Relaxed structures: P63/mmc NbSe2(0001) on Fm-3m TaN(100)

7 cells of NbSe2(0001) on 8 of TaN(100), with [1-100] along [011]; the film is strained by +3.4% and +2.3% in the plane and −1.9% along its normal. The learned potential PET-MAD placed the film on the substrate, for up to three pairs of terminations. DFT then relaxed up to 6 Å on each side of the interface, with the rest of the substrate held and the rest of the film rigid, and the same atoms of each slab alone.

The interface (48 N, 14 Nb, 28 Se and 48 Ta atoms), relaxed in r2SCAN+rVV10:
138
Lattice="-6.2063 0 0 -3.1032 -12.4126 0 0 0 38.4" pbc="T T F"
N -6.484 -9.41 7.559
N -3.381 -9.41 7.559
N -6.484 -6.307 7.559
N -3.381 -6.307 7.559
N -6.484 -3.204 7.559
N -3.381 -3.204 7.559
N -3.381 -0.101 7.559
N -0.277 -0.101 7.559
Ta -8.037 -10.965 7.92
Ta -4.934 -10.965 7.92
Ta -8.037 -7.862 7.92
Ta -4.934 -7.862 7.92
Ta -4.934 -4.759 7.92
Ta -1.831 -4.759 7.92
Ta -4.934 -1.655 7.92
Ta -1.831 -1.655 7.92
Ta -6.444 -9.388 9.846
Ta -3.341 -9.388 9.846
Ta -6.444 -6.285 9.846
Ta -3.341 -6.285 9.846
Ta -6.444 -3.182 9.846
Ta -3.341 -3.182 9.846
Ta -3.341 -0.079 9.846
Ta -0.238 -0.079 9.846
N -7.995 -10.936 10.097
N -4.892 -10.936 10.097
N -7.995 -7.833 10.097
N -4.892 -7.833 10.097
N -4.892 -4.73 10.097
N -1.789 -4.73 10.097
N -4.892 -1.627 10.097
N -1.789 -1.627 10.097
N -6.507 -9.402 12.101
N -3.404 -9.402 12.101
N -6.507 -6.299 12.101
N -3.404 -6.299 12.101
N -6.507 -3.196 12.101
N -3.404 -3.196 12.101
N -3.404 -0.093 12.101
N -0.301 -0.093 12.101
Ta -8.05 -10.951 12.312
Ta -4.947 -10.951 12.312
Ta -8.05 -7.848 12.312
Ta -4.947 -7.848 12.312
Ta -4.947 -4.744 12.312
Ta -1.844 -4.744 12.312
Ta -4.947 -1.641 12.312
Ta -1.844 -1.641 12.312
Ta -6.319 -12.411 14.334
Ta -6.358 -9.478 14.311
Ta -3.282 -9.291 14.307
Ta -6.587 -6.25 14.311
Ta -3.217 -6.349 14.342
Ta -6.343 -3.171 14.333
Ta -3.543 -3.186 14.319
Ta -0.335 -0.119 14.31
N -8.024 -10.966 14.521
N -4.927 -7.785 14.518
N -4.899 -4.887 14.502
N -1.835 -4.602 14.51
N -1.834 -1.741 14.51
N -4.87 -1.478 14.504
N -4.763 -10.868 14.568
N -7.883 -7.924 14.571
N -6.562 -6.191 16.541
N -3.573 -3.199 16.523
N -0.296 -0.195 16.545
N -6.349 -12.394 16.555
N -6.357 -9.479 16.595
N -3.308 -9.287 16.592
N -3.24 -6.367 16.558
N -6.395 -3.183 16.584
Ta -4.901 -4.897 16.717
Ta -1.914 -4.591 16.725
Ta -1.912 -1.779 16.719
Ta -4.855 -1.498 16.72
Ta -8.047 -10.983 16.759
Ta -4.685 -10.94 16.792
Ta -7.83 -7.882 16.809
Ta -4.954 -7.735 16.752
Ta -3.291 -3.169 18.737
Ta -3.284 -12.322 18.821
Ta -6.463 -9.55 18.843
Ta -6.397 -6.46 18.82
Ta -3.321 -6.074 18.789
N -4.95 -4.679 18.848
Ta -6.489 -3.183 18.796
Ta -3.322 -0.281 18.786
N -4.899 -10.947 18.926
Ta -3.301 -9.229 18.851
N -4.841 -7.859 18.939
N -1.677 -4.754 18.899
N -4.954 -1.683 18.853
N -1.674 -1.596 18.895
N -7.944 -10.962 18.982
N -8.002 -7.797 18.972
Se -3.365 -5.1 21.413
Se -3.37 -1.296 21.407
Se -3.327 -12.098 21.5
Se -6.435 -10.146 21.518
Se -3.33 -8.649 21.522
Se -6.418 -6.697 21.499
Se -6.424 -3.192 21.465
Nb -2.343 -3.195 23.005
Nb -5.411 -12.031 23.106
Nb -2.295 -6.771 23.11
Nb -5.361 -4.956 23.099
Nb -5.362 -1.427 23.098
Nb -8.468 -10.321 23.163
Nb -5.37 -8.478 23.163
Se -6.487 -3.192 24.645
Se -3.343 -12.103 24.705
Se -6.402 -10.27 24.74
Se -3.3 -8.531 24.737
Se -6.437 -6.694 24.71
Se -3.303 -4.954 24.669
Se -3.306 -1.435 24.669
Se -7.477 -12.058 27.69
Se -4.373 -10.285 27.69
Se -7.477 -8.512 27.69
Se -4.373 -6.739 27.69
Se -1.27 -4.965 27.69
Se -4.373 -3.192 27.69
Se -1.27 -1.419 27.69
Nb -5.412 -12.06 29.3
Nb -8.515 -10.287 29.3
Nb -5.412 -8.513 29.3
Nb -2.309 -6.74 29.3
Nb -5.412 -4.967 29.3
Nb -2.309 -3.194 29.3
Nb -5.412 -1.42 29.3
Se -7.478 -12.061 30.932
Se -4.375 -10.287 30.932
Se -7.478 -8.514 30.932
Se -4.375 -6.741 30.932
Se -1.272 -4.968 30.932
Se -4.375 -3.195 30.932
Se -1.272 -1.421 30.932

The strained slab of P63/mmc NbSe2(0001) alone (14 Nb and 28 Se atoms), relaxed in r2SCAN+rVV10:
42
Lattice="-6.2063 0 0 -3.1032 -12.4126 0 0 0 22.4" pbc="T T F"
Se -3.361 -12.076 6.432
Se -6.464 -10.303 6.432
Se -3.361 -8.53 6.432
Se -6.464 -6.757 6.432
Se -3.361 -4.983 6.432
Se -6.464 -3.21 6.432
Se -3.361 -1.437 6.432
Nb -5.429 -12.076 8.073
Nb -8.532 -10.303 8.073
Nb -5.429 -8.53 8.073
Nb -2.325 -6.757 8.073
Nb -5.429 -4.984 8.073
Nb -2.325 -3.21 8.073
Nb -5.429 -1.437 8.073
Se -3.362 -12.076 9.695
Se -6.465 -10.302 9.695
Se -3.362 -8.529 9.695
Se -6.465 -6.756 9.695
Se -3.362 -4.983 9.695
Se -6.465 -3.209 9.695
Se -3.362 -1.436 9.695
Se -7.501 -12.069 12.646
Se -4.398 -10.296 12.646
Se -7.501 -8.522 12.646
Se -4.398 -6.749 12.646
Se -1.294 -4.976 12.646
Se -4.398 -3.203 12.646
Se -1.294 -1.429 12.646
Nb -5.436 -12.07 14.257
Nb -8.539 -10.297 14.257
Nb -5.436 -8.524 14.257
Nb -2.333 -6.75 14.257
Nb -5.436 -4.977 14.257
Nb -2.333 -3.204 14.257
Nb -5.436 -1.431 14.257
Se -7.502 -12.071 15.889
Se -4.399 -10.298 15.889
Se -7.502 -8.525 15.889
Se -4.399 -6.751 15.889
Se -1.296 -4.978 15.889
Se -4.399 -3.205 15.889
Se -1.296 -1.432 15.889
